Relaxed point defects in Ag2CdGeTeSe3 (Cm)

Each is one defect in a periodic cell, named by the atoms that it adds and removes. Nearby atoms may have rearranged, and its site needn't be the most stable one. Unless it was free, the lattice is the bulk crystal's, which may come from another functional.

Ga in place of one Ge atom (Ag24Cd12GaGe11Se36Te12, charge -1), relaxed in r2SCAN+rVV10:
96
Lattice="-12.8931 0 -6.1594 -0.2008 8.3579 -12.2195 -0.2008 -8.3579 -12.2195" pbc="T T T"
Cd -11.144 -0.008 -27.605
Se -8.924 0.002 -26.206
Te -4.952 0.001 -25.981
Ag -13.095 -2.269 -24.492
Ag -8.847 -1.91 -24.473
Ag -8.835 1.915 -24.473
Ag -13.097 2.262 -24.483
Se -6.749 -2.281 -22.984
Se -11.019 -1.905 -22.967
Se -11.016 1.904 -22.97
Se -6.743 2.28 -22.976
Cd -6.825 -0.004 -21.558
Cd -11.097 -4.181 -21.546
Ge -11.141 0.001 -21.522
Ge -2.607 -0.003 -21.488
Cd -11.093 4.178 -21.544
Se -8.811 -4.181 -20.14
Se -13.079 -0.007 -20.14
Se -4.553 -0.009 -20.118
Se -8.809 4.184 -20.135
Te -4.848 -4.182 -19.889
Te -9.112 0.005 -19.898
Te -0.591 0.001 -19.86
Te -4.844 4.178 -19.887
Ag -12.989 -6.46 -18.377
Ag -8.731 -2.271 -18.361
Ag -13 -1.922 -18.369
Ag -12.997 1.916 -18.379
Ag -8.733 2.277 -18.357
Ag -8.728 6.101 -18.358
Ag -12.997 6.457 -18.369
Ag -8.724 -6.056 -18.324
Ag -4.47 -1.921 -18.338
Ag -4.468 1.906 -18.343
Se -6.645 -6.444 -16.865
Se -10.917 -6.088 -16.857
Se -10.911 -2.28 -16.867
Se -6.647 1.905 -16.85
Se -10.911 2.272 -16.865
Se -10.916 6.083 -16.865
Se -6.66 6.438 -16.857
Se -2.379 -2.281 -16.836
Se -6.645 -1.911 -16.846
Se -2.38 2.275 -16.832
Cd -6.721 -4.229 -15.458
Cd -6.72 4.217 -15.456
Ge -11.025 -4.187 -15.41
Ge -2.518 -4.187 -15.381
Cd -10.991 -0.005 -15.437
Ge -6.772 -0.002 -15.412
Cd -2.464 -0.005 -15.41
Ge -11.025 4.183 -15.415
Ge -2.517 4.183 -15.38
Se -12.965 -4.179 -14.032
Se -4.446 -4.183 -13.997
Se -8.705 -0.004 -14.023
Se -12.965 4.168 -14.037
Se -4.446 4.17 -13.997
Te -9.005 -4.166 -13.783
Te -4.756 0.001 -13.769
Te -9.008 4.173 -13.785
Te -0.497 -4.187 -13.747
Te -0.495 4.19 -13.747
Ag -12.896 -2.27 -12.256
Ag -12.9 2.266 -12.255
Ag -4.359 -6.116 -12.237
Ag -4.37 -2.272 -12.231
Ag -8.638 -1.909 -12.239
Ag -8.636 1.91 -12.247
Ag -4.37 2.266 -12.222
Ag -4.362 6.113 -12.243
Se -10.808 -1.9 -10.75
Se -10.811 1.901 -10.756
Se -2.269 -6.462 -10.721
Se -6.547 -2.271 -10.734
Se -2.281 -1.907 -10.722
Se -2.279 1.898 -10.723
Se -6.548 2.27 -10.734
Se -2.274 6.454 -10.717
Ge -6.669 -4.188 -9.294
Cd -2.351 -4.194 -9.299
Ge -10.928 0.002 -9.293
Cd -6.627 -0.001 -9.286
Ge -2.414 -0.004 -9.268
Ge -6.67 4.19 -9.298
Cd -2.353 4.184 -9.298
Se -12.872 -0.005 -7.936
Se -4.336 -0.013 -7.876
Te -8.922 0.025 -7.649
Te -0.391 0 -7.637
Ag -4.294 -1.926 -6.091
Ag -4.278 1.908 -6.111
Se -2.177 -2.278 -4.613
Se -2.176 2.272 -4.61
Ga -6.586 0 -3.176
Cd -2.3 -0.005 -3.15

Ga in place of one Ge atom (Ag24Cd12GaGe11Se36Te12, charge +1, atomic moments summing to 1.5 μB), relaxed in r2SCAN+rVV10:
96
Lattice="-12.8931 0 -6.1594 -0.2008 8.3579 -12.2195 -0.2008 -8.3579 -12.2195" pbc="T T T"
Cd -11.193 -0.008 -27.648
Se -8.946 -0.009 -26.247
Te -4.951 0.003 -25.996
Ag -13.107 -2.273 -24.494
Ag -8.842 -1.866 -24.472
Ag -8.818 1.858 -24.478
Ag -13.105 2.266 -24.48
Se -6.741 -2.284 -22.985
Se -11.026 -1.908 -22.978
Se -11.014 1.896 -22.984
Se -6.738 2.279 -22.982
Cd -11.116 -4.186 -21.56
Cd -6.836 -0.003 -21.553
Cd -11.108 4.171 -21.562
Ge -11.145 -0.001 -21.529
Ge -2.615 0 -21.489
Se -8.819 -4.18 -20.153
Se -8.815 4.165 -20.155
Se -13.078 -0.01 -20.144
Se -4.562 -0.01 -20.118
Te -4.85 -4.183 -19.896
Te -9.118 0.001 -19.898
Te -0.6 0.001 -19.858
Te -4.844 4.183 -19.891
Ag -12.981 -6.458 -18.382
Ag -8.717 -6.059 -18.369
Ag -8.738 -2.276 -18.367
Ag -12.993 -1.918 -18.37
Ag -12.992 1.911 -18.386
Ag -4.475 1.91 -18.356
Ag -8.736 2.272 -18.358
Ag -8.707 6.047 -18.372
Ag -12.99 6.451 -18.372
Ag -4.478 -1.92 -18.348
Se -6.649 -6.441 -16.874
Se -10.903 -6.09 -16.873
Se -10.905 -2.289 -16.863
Se -6.654 -1.904 -16.854
Se -6.648 1.901 -16.855
Se -10.909 2.274 -16.868
Se -10.901 6.078 -16.88
Se -6.647 6.433 -16.879
Se -2.392 -2.287 -16.837
Se -2.392 2.283 -16.839
Cd -6.749 -4.212 -15.474
Cd -6.743 4.206 -15.475
Ge -11.036 -4.196 -15.414
Ge -2.515 -4.194 -15.386
Cd -11 -0.008 -15.443
Ge -6.776 0 -15.409
Cd -2.462 0 -15.415
Ge -11.037 4.184 -15.424
Ge -2.511 4.193 -15.392
Se -12.975 -4.189 -14.038
Se -4.464 -4.215 -14.013
Se -8.714 -0.009 -14.022
Se -12.974 4.17 -14.042
Se -4.46 4.201 -14.017
Te -9.01 -4.201 -13.775
Te -4.754 -0.003 -13.77
Te -9.008 4.203 -13.779
Te -0.5 -4.184 -13.743
Te -0.495 4.189 -13.749
Ag -12.899 -2.272 -12.274
Ag -4.368 -2.292 -12.253
Ag -8.641 -1.924 -12.251
Ag -8.641 1.911 -12.262
Ag -12.898 2.264 -12.263
Ag -4.346 6.099 -12.251
Ag -4.347 -6.105 -12.245
Ag -4.377 2.283 -12.249
Se -6.544 -2.271 -10.751
Se -10.814 -1.908 -10.765
Se -10.808 1.895 -10.759
Se -6.551 2.264 -10.755
Se -2.265 -6.463 -10.728
Se -2.285 -1.902 -10.74
Se -2.285 1.902 -10.747
Se -2.273 6.461 -10.73
Ge -6.666 -4.178 -9.304
Cd -2.354 -4.18 -9.31
Ge -10.922 -0.009 -9.303
Cd -6.628 -0.007 -9.303
Ge -2.415 0.002 -9.287
Ge -6.675 4.172 -9.31
Cd -2.356 4.174 -9.314
Se -12.859 -0.007 -7.931
Se -4.342 0.001 -7.893
Te -8.91 0.001 -7.647
Te -0.398 0.002 -7.646
Ag -4.277 -1.907 -6.116
Ag -4.273 1.903 -6.112
Se -2.178 -2.266 -4.625
Se -2.179 2.266 -4.623
Ga -6.6 -0.007 -3.21
Cd -2.268 -0.004 -3.163

Ga in place of one Ge atom (Ag24Cd12GaGe11Se36Te12, atomic moments summing to 0.7 μB), relaxed in r2SCAN+rVV10:
96
Lattice="-12.8931 0 -6.1594 -0.2008 8.3579 -12.2195 -0.2008 -8.3579 -12.2195" pbc="T T T"
Cd -11.152 -0.014 -27.613
Se -8.922 0 -26.216
Te -4.943 -0.005 -25.985
Ag -13.098 -2.268 -24.495
Ag -8.851 -1.902 -24.474
Ag -8.831 1.903 -24.476
Ag -13.098 2.263 -24.483
Se -6.745 -2.282 -22.988
Se -11.02 -1.914 -22.971
Se -11.014 1.898 -22.976
Se -6.743 2.279 -22.983
Cd -6.825 -0.004 -21.559
Cd -11.096 4.172 -21.552
Cd -11.097 -4.188 -21.547
Ge -11.138 -0.005 -21.527
Ge -2.606 0.005 -21.493
Se -8.806 -4.184 -20.14
Se -13.073 -0.01 -20.143
Se -4.55 -0.006 -20.122
Se -8.808 4.18 -20.146
Te -4.842 -4.18 -19.897
Te -9.109 0.005 -19.9
Te -0.591 0.001 -19.861
Te -4.842 4.179 -19.891
Ag -12.987 -6.457 -18.377
Ag -8.733 -2.269 -18.365
Ag -12.996 -1.921 -18.371
Ag -12.995 1.912 -18.384
Ag -8.732 2.277 -18.362
Ag -8.722 6.084 -18.364
Ag -12.992 6.452 -18.37
Ag -8.721 -6.067 -18.338
Ag -4.474 -1.917 -18.345
Ag -4.466 1.907 -18.348
Se -6.641 -6.441 -16.861
Se -10.91 -6.098 -16.862
Se -10.907 -2.287 -16.867
Se -6.647 -1.91 -16.85
Se -6.644 1.903 -16.857
Se -10.908 2.268 -16.874
Se -10.909 6.079 -16.869
Se -6.659 6.435 -16.865
Se -2.382 -2.279 -16.84
Se -2.381 2.281 -16.837
Cd -6.719 -4.219 -15.458
Cd -6.728 4.209 -15.464
Ge -11.024 -4.194 -15.413
Ge -2.513 -4.185 -15.384
Cd -10.992 -0.008 -15.443
Ge -6.771 0 -15.414
Cd -2.457 -0.001 -15.413
Ge -11.027 4.175 -15.422
Ge -2.51 4.191 -15.389
Se -12.962 -4.181 -14.033
Se -4.443 -4.193 -13.999
Se -8.706 -0.005 -14.026
Se -12.964 4.17 -14.039
Se -4.448 4.18 -14.009
Te -9.002 -4.176 -13.783
Te -4.752 0.003 -13.773
Te -9.007 4.18 -13.787
Te -0.493 4.188 -13.75
Te -0.493 -4.187 -13.747
Ag -12.899 -2.27 -12.262
Ag -8.639 1.91 -12.254
Ag -12.902 2.268 -12.257
Ag -4.36 -6.123 -12.242
Ag -4.364 -2.275 -12.241
Ag -8.638 -1.912 -12.247
Ag -4.376 2.273 -12.234
Ag -4.356 6.099 -12.25
Se -10.81 -1.907 -10.76
Se -10.811 1.896 -10.758
Se -2.268 -6.45 -10.722
Se -6.543 -2.269 -10.746
Se -2.279 -1.901 -10.729
Se -2.28 1.904 -10.735
Se -6.55 2.268 -10.747
Se -2.273 6.463 -10.731
Ge -6.665 -4.181 -9.302
Cd -2.344 -4.181 -9.3
Ge -10.925 -0.008 -9.301
Cd -6.623 -0.003 -9.294
Ge -2.41 0.003 -9.276
Ge -6.67 4.183 -9.305
Cd -2.348 4.186 -9.308
Se -12.863 -0.006 -7.931
Se -4.334 -0.009 -7.882
Te -8.916 0.013 -7.654
Te -0.389 0.001 -7.642
Ag -4.295 -1.922 -6.102
Ag -4.279 1.911 -6.118
Se -2.181 -2.267 -4.619
Se -2.181 2.273 -4.619
Ga -6.584 -0.005 -3.184
Cd -2.282 0.002 -3.154

One Se vacancy (Ag16Cd8Ge8Se23Te8), relaxed in r2SCAN+rVV10:
63
Lattice="-8.5285 -8.3579 -0.0331 8.5285 -8.3579 0.0331 -25.3846 0 12.1202" pbc="T T T"
Ag 4.315 -10.634 0.034
Ag 4.315 -6.081 0.034
Ag -4.046 -10.587 0.071
Ag -0.075 -10.112 0.121
Ag -0.075 -6.602 0.121
Ag -4.046 -6.128 0.071
Se -2.096 -14.81 1.517
Se 2.132 -10.68 1.524
Se -6.342 -10.609 1.48
Se -6.342 -6.106 1.48
Se 2.132 -6.035 1.524
Se -2.096 -1.905 1.517
Se -2.138 -10.157 1.763
Se -2.138 -6.558 1.763
Cd -6.901 -8.357 2.712
Ge -10.793 -8.357 2.939
Cd 2.023 -8.357 2.922
Ge -6.492 -12.505 2.967
Cd -2.124 -12.541 2.956
Ge -6.492 -4.21 2.967
Cd -2.124 -4.174 2.956
Ge -2.515 -8.357 3.462
Se -12.741 -8.357 4.307
Se -8.387 -12.515 4.382
Se -8.387 -4.2 4.382
Te -12.979 -12.706 4.566
Te -17.238 -8.357 4.587
Te -12.979 -4.009 4.566
Te -8.836 -8.357 4.669
Ag -12.569 -15.353 5.341
Ag -12.569 -1.361 5.341
Ag -12.588 -10.348 6.022
Ag -12.588 -6.366 6.022
Ag -16.92 -10.607 6.161
Ag -8.19 -10.649 6.231
Ag -16.92 -6.108 6.161
Ag -8.19 -6.066 6.231
Se -14.485 -14.858 7.414
Se -14.485 -1.856 7.414
Se -19.193 -10.648 7.46
Se -10.482 -10.644 7.549
Se -19.193 -6.067 7.46
Se -10.482 -6.07 7.549
Se -14.748 -10.274 7.572
Se -14.748 -6.441 7.572
Cd -14.741 -12.603 8.941
Ge -23.276 -8.357 8.889
Cd -19.038 -8.357 8.883
Cd -14.741 -4.112 8.941
Ge -19.132 -12.51 8.964
Ge -14.847 -8.357 9.018
Cd -10.529 -8.357 8.979
Ge -19.132 -4.205 8.964
Se -25.247 -8.357 10.251
Se -21.033 -12.586 10.401
Se -16.801 -8.357 10.386
Se -21.033 -4.129 10.401
Te -25.608 -12.409 10.544
Te -25.608 -4.306 10.544
Te -29.876 -8.357 10.58
Te -21.32 -8.357 10.595
Ag -25.317 -14.696 12.06
Ag -25.317 -2.019 12.06

Pd in place of one Ag atom (Ag11Cd6Ge6PdSe18Te6, charge +1), loosely relaxed in r2SCAN+rVV10:
48
Lattice="8.4281 -4.179 -6.0767 4.3646 -8.3579 6.1263 -4.3646 -8.3579 -6.1263" pbc="T T T"
Cd 6.084 -12.506 -9.317
Se 4.18 -8.337 -7.854
Te 3.867 -12.535 -7.603
Ag 4.297 -14.821 -6.11
Ag -0.028 -10.597 -6.115
Ag 4.257 -10.252 -6.083
Ag 4.267 -6.447 -6.043
Se 6.499 -19.028 -4.622
Se 2.094 -14.798 -4.646
Se 6.372 -14.462 -4.593
Se -2.166 -10.679 -4.571
Se 6.354 -10.646 -4.587
Se 2.057 -10.271 -4.599
Se 2.056 -6.464 -4.582
Se 6.383 -6.097 -4.575
Cd 6.253 -16.76 -3.177
Cd 2.066 -12.55 -3.184
Cd 10.377 -12.542 -3.201
Cd 2.028 -4.166 -3.162
Ge 10.472 -16.692 -3.1
Ge 6.243 -12.552 -3.147
Ge 1.962 -8.376 -3.15
Cd 6.276 -8.375 -3.141
Ge 10.497 -8.44 -3.098
Ge 6.238 -4.178 -3.143
Se 4.314 -12.557 -1.766
Se -0.03 -8.406 -1.793
Se 4.303 -4.155 -1.765
Se 8.577 -8.408 -1.709
Te 3.953 -16.692 -1.513
Te 3.967 -8.354 -1.505
Te -0.264 -4.101 -1.486
Te -0.17 -12.699 -1.425
Te 8.211 -12.523 -1.449
Pd 0.212 -14.926 -0.174
Ag 0.068 -6.467 -0.078
Ag 4.378 -10.641 -0.01
Ag 0.123 -10.297 -0.05
Ag 4.366 -6.068 -0.002
Ag 0.133 -1.737 -0.036
Ag 4.341 -14.43 0.053
Ag 8.712 -10.267 0.134
Se 2.092 -14.375 1.439
Se 2.2 -10.641 1.493
Se 6.439 -10.245 1.518
Se 2.163 -6.099 1.459
Ge 6.341 -8.322 2.935
Se 4.297 -8.264 4.307

Pd in place of one Ag atom (Ag11Cd6Ge6PdSe18Te6, charge -1), relaxed in r2SCAN+rVV10:
48
Lattice="8.4281 -4.179 -6.0767 4.3646 -8.3579 6.1263 -4.3646 -8.3579 -6.1263" pbc="T T T"
Se 4.175 -8.403 -7.899
Te 3.869 -12.553 -7.613
Ag 4.309 -14.839 -6.089
Ag -0.037 -10.597 -6.089
Ag 4.225 -10.275 -6.052
Ag 4.254 -6.485 -6.126
Se -2.085 -5.995 -4.691
Se 6.498 -19.062 -4.627
Se 2.121 -14.824 -4.6
Se 6.417 -14.449 -4.627
Se -2.227 -10.593 -4.621
Se 6.354 -10.648 -4.596
Se 2.107 -6.495 -4.553
Se 6.308 -6.111 -4.554
Se 2.042 -10.335 -4.533
Cd -2.349 -8.268 -3.302
Cd 6.251 -16.757 -3.234
Ge 6.225 -12.561 -3.161
Cd 10.5 -12.473 -3.15
Ge 10.504 -16.685 -3.129
Ge 1.924 -8.404 -3.118
Cd 6.257 -8.389 -3.118
Ge 10.548 -8.308 -3.053
Cd 1.986 -4.193 -3.129
Ge 6.205 -4.19 -3.122
Cd 1.893 -12.611 -3.045
Se 4.284 -12.504 -1.788
Se -0.037 -8.412 -1.773
Se 8.544 -8.39 -1.733
Se 4.281 -4.188 -1.721
Te 3.992 -16.703 -1.542
Te 8.219 -12.526 -1.481
Te 3.951 -8.356 -1.482
Te -0.295 -4.067 -1.48
Te -0.312 -12.925 -1.333
Ag 0.131 -10.509 -0.214
Ag 4.498 -14.415 -0.055
Ag 0.088 -6.42 -0.086
Ag 0.055 -1.685 0.023
Ag 4.345 -10.631 0.071
Ag 8.737 -10.265 0.092
Ag 4.353 -6.088 0.104
Pd 0.315 -15.138 0.214
Se 2.137 -10.578 1.518
Se 6.488 -10.31 1.499
Se 2.123 -6.022 1.503
Ge 6.316 -8.391 2.956
Se 4.381 -8.214 4.329

Pd in place of one Ag atom (Ag11Cd6Ge6PdSe18Te6, atomic moments summing to 0.8 μB), relaxed in r2SCAN+rVV10:
48
Lattice="8.4281 -4.179 -6.0767 4.3646 -8.3579 6.1263 -4.3646 -8.3579 -6.1263" pbc="T T T"
Se 4.196 -8.387 -7.866
Te 3.887 -12.535 -7.609
Ag 4.298 -14.817 -6.11
Ag -0.04 -10.606 -6.109
Ag 4.278 -6.482 -6.088
Ag 4.243 -10.27 -6.038
Se 6.465 -19.019 -4.599
Se 2.113 -14.832 -4.619
Se 6.371 -14.463 -4.584
Se -2.188 -10.672 -4.576
Se 6.359 -10.653 -4.575
Se 2.046 -10.298 -4.573
Se 2.093 -6.488 -4.575
Se 6.352 -6.099 -4.559
Cd 6.261 -16.754 -3.156
Cd 10.45 -12.555 -3.161
Cd -2.303 -8.32 -3.244
Ge 10.494 -16.739 -3.122
Cd 2.009 -12.586 -3.141
Ge 6.236 -12.56 -3.134
Ge 1.954 -8.392 -3.134
Cd 6.273 -8.381 -3.124
Ge 10.503 -8.414 -3.081
Cd 2.016 -4.205 -3.136
Ge 6.235 -4.181 -3.124
Se 4.302 -12.538 -1.759
Se -0.011 -8.393 -1.777
Se 8.565 -8.41 -1.708
Se 4.304 -4.185 -1.737
Te 3.971 -16.691 -1.505
Te 8.224 -12.543 -1.459
Te 3.968 -8.357 -1.49
Te -0.281 -4.093 -1.497
Te -0.238 -12.717 -1.42
Pd 0.133 -14.947 -0.07
Ag 0.107 -10.333 -0.059
Ag 0.067 -6.425 -0.073
Ag 4.366 -10.631 0.034
Ag 0.1 -1.74 0.013
Ag 4.388 -14.413 0.051
Ag 8.702 -10.288 0.124
Ag 4.361 -6.085 0.068
Se 2.127 -14.409 1.423
Se 2.177 -10.651 1.508
Se 6.46 -10.293 1.525
Se 2.144 -6.099 1.493
Ge 6.342 -8.373 2.955
Se 4.351 -8.272 4.315
